Relaxed point defects in Ge4TeSe3 (Pmn21)

Each is one defect in a periodic cell, named by the atoms that it adds and removes. Nearby atoms may have rearranged, and its site needn't be the most stable one. Unless it was free, the lattice is the bulk crystal's, which may come from another functional.

One Te vacancy (Ge32Se24Te7), relaxed in r2SCAN+rVV10:
63
Lattice="0 0 11.6452 -11.4305 0 -5.8226 0 -11.6346 5.8226" pbc="T T T"
Ge -10.961 -0.5 -3.091
Te -11.406 -4.288 -2.766
Se -8.579 -1.541 -2.753
Ge -8.654 -7.461 -0.206
Ge -5.55 -4.395 -0.169
Ge -2.838 -1.65 -0.157
Ge -8.665 -1.675 -0.135
Ge -11.268 -4.607 -0.019
Se -11.372 -7.171 0.093
Se -8.615 -4.271 0.148
Te -5.664 -1.413 0.16
Se -11.342 -1.423 0.264
Ge -11.006 -10.376 0.522
Ge -8.711 -10.157 2.569
Ge -11.307 -7.314 2.675
Ge -8.564 -4.235 2.74
Ge -2.937 -4.146 2.738
Ge -11.225 -1.433 2.81
Ge -5.555 -7.017 2.918
Ge -5.403 -1.241 2.94
Se -8.721 -7.519 2.98
Te -11.426 -4.56 3.05
Se -5.608 -10.235 3.078
Se -2.936 -7.351 3.07
Se -5.644 -4.418 3.08
Se -8.62 -1.667 3.077
Se -2.86 -1.582 3.07
Ge -8.714 -7.522 5.56
Ge -5.488 -10.196 5.661
Ge -2.866 -7.454 5.657
Ge -5.546 -4.395 5.653
Ge -8.653 -1.707 5.668
Ge -2.821 -1.681 5.662
Ge -11.279 -4.603 5.841
Ge -11.294 -10.46 5.938
Se -8.646 -10.075 5.931
Se -2.901 -10.032 5.958
Te -5.733 -7.226 5.969
Se -11.4 -7.149 6.015
Se -8.627 -4.272 5.993
Se -2.893 -4.251 5.974
Te -5.668 -1.401 5.983
Se -11.296 -1.277 6.176
Ge -8.573 -9.928 8.489
Ge -2.838 -9.902 8.551
Ge -11.295 -7.1 8.607
Ge -8.601 -4.142 8.567
Ge -2.975 -4.145 8.57
Te -11.345 -10.221 8.735
Ge -5.575 -7.009 8.742
Se -8.639 -7.355 8.846
Ge -5.501 -1.196 8.755
Se -5.351 -10.247 8.887
Se -2.958 -7.321 8.887
Se -5.663 -4.422 8.905
Se -2.89 -1.551 8.897
Ge -5.41 -10.21 11.485
Ge -2.837 -7.428 11.475
Se -8.509 -10.097 11.704
Se -2.85 -10.026 11.837
Te -5.705 -7.229 11.798
Se -2.892 -4.244 11.791
Ge -2.983 -9.945 14.423
